Relaxed structures: Mo(110) on In2O3(0001) (corundum structure)

The metal film is strained to fit the substrate, and the learned potential PET-MAD placed it. DFT then relaxed the substrate's upper half and the film's two nearest planes, with the rest of the film rigid.

The substrate's slab alone (32 In and 48 O atoms), relaxed in r2SCAN+rVV10:
80
Lattice="5.4973 0 0 0 19.0431 0 0 0 27.551" pbc="T T F"
In 2.747 1.589 5.5
In 5.496 6.35 5.5
In 2.747 11.11 5.5
In 5.496 15.871 5.5
O 0.769 1.693 5.641
O 3.828 3.248 5.644
O 0.897 4.583 5.643
O 3.518 6.454 5.641
O 1.079 8.009 5.644
O 3.646 9.344 5.643
O 0.769 11.215 5.641
O 3.828 12.77 5.644
O 0.897 14.105 5.643
O 3.518 15.975 5.641
O 1.079 17.53 5.644
O 3.646 18.866 5.643
In 0 0.001 6.588
In 2.748 4.762 6.588
In 0 9.523 6.588
In 2.748 14.283 6.588
In 0 3.174 7.047
In 2.749 7.935 7.047
In 0 12.696 7.047
In 2.748 17.457 7.047
O 1.664 0.003 8.082
O 4.664 1.441 8.082
O 1.918 3.316 8.079
O 4.413 4.763 8.082
O 1.915 6.201 8.082
O 4.667 8.077 8.079
O 1.664 9.524 8.082
O 4.664 10.962 8.082
O 1.918 12.838 8.079
O 4.413 14.285 8.082
O 1.915 15.723 8.082
O 4.667 17.598 8.079
In 2.749 1.587 8.978
In 0 6.348 8.978
In 2.749 11.108 8.978
In 0 15.869 8.978
In 5.497 -0.001 9.599
In 2.748 4.76 9.599
In 5.497 9.521 9.599
In 2.748 14.281 9.599
O 3.593 0.143 10.532
O 1.077 1.575 10.532
O 3.573 3.038 10.533
O 0.844 4.904 10.532
O 3.825 6.336 10.532
O 0.824 7.799 10.533
O 3.593 9.665 10.532
O 1.077 11.097 10.532
O 3.573 12.56 10.533
O 0.844 14.425 10.532
O 3.825 15.857 10.532
O 0.824 17.32 10.533
In 5.496 3.172 11.558
In 2.747 7.932 11.558
In 5.496 12.693 11.558
In 2.747 17.454 11.558
In 2.746 1.584 12.024
In 5.495 6.345 12.024
In 2.746 11.106 12.024
In 5.495 15.867 12.024
O 4.599 1.765 12.953
O 1.664 3.098 12.954
O 4.726 4.651 12.953
O 1.85 6.526 12.953
O 4.412 7.858 12.954
O 1.977 9.412 12.953
O 4.599 11.287 12.953
O 1.664 12.619 12.954
O 4.726 14.172 12.953
O 1.85 16.047 12.953
O 4.412 17.38 12.954
O 1.977 18.933 12.953
In 2.746 4.758 13.069
In 5.495 9.519 13.069
In 2.746 14.279 13.069
In 5.495 19.04 13.069

The strained film alone (60 Mo atoms), relaxed in r2SCAN+rVV10:
60
Lattice="5.4973 0 0 0 19.0431 0 0 0 27.551" pbc="T T F"
Mo 0.685 0.008 15.421
Mo 3.25 1.277 15.421
Mo 0.318 2.547 15.421
Mo 2.884 3.816 15.421
Mo 5.449 5.086 15.421
Mo 2.517 6.355 15.421
Mo 5.082 7.625 15.421
Mo 2.151 8.894 15.421
Mo 4.716 10.164 15.421
Mo 1.784 11.433 15.421
Mo 4.35 12.703 15.421
Mo 1.418 13.973 15.421
Mo 3.983 15.242 15.421
Mo 1.051 16.512 15.421
Mo 3.617 17.781 15.421
Mo 4.713 0.641 17.551
Mo 1.781 1.91 17.551
Mo 4.346 3.18 17.551
Mo 1.414 4.449 17.551
Mo 3.98 5.719 17.551
Mo 1.048 6.988 17.551
Mo 3.613 8.258 17.551
Mo 0.681 9.527 17.551
Mo 3.247 10.797 17.551
Mo 0.315 12.066 17.551
Mo 2.88 13.336 17.551
Mo 5.445 14.606 17.551
Mo 2.514 15.875 17.551
Mo 5.079 17.145 17.551
Mo 2.147 18.414 17.551
Mo 0.682 0.005 19.784
Mo 3.248 1.274 19.784
Mo 0.316 2.544 19.784
Mo 2.881 3.813 19.784
Mo 5.446 5.083 19.784
Mo 2.515 6.353 19.784
Mo 5.08 7.622 19.784
Mo 2.148 8.892 19.784
Mo 4.713 10.161 19.784
Mo 1.782 11.431 19.784
Mo 4.347 12.7 19.784
Mo 1.415 13.97 19.784
Mo 3.98 15.239 19.784
Mo 1.049 16.509 19.784
Mo 3.614 17.778 19.784
Mo 4.713 0.64 22.007
Mo 1.782 1.909 22.007
Mo 4.347 3.179 22.007
Mo 1.415 4.448 22.007
Mo 3.98 5.718 22.007
Mo 1.049 6.987 22.007
Mo 3.614 8.257 22.007
Mo 0.682 9.526 22.007
Mo 3.247 10.796 22.007
Mo 0.316 12.065 22.007
Mo 2.881 13.335 22.007
Mo 5.446 14.604 22.007
Mo 2.514 15.874 22.007
Mo 5.08 17.144 22.007
Mo 2.148 18.413 22.007
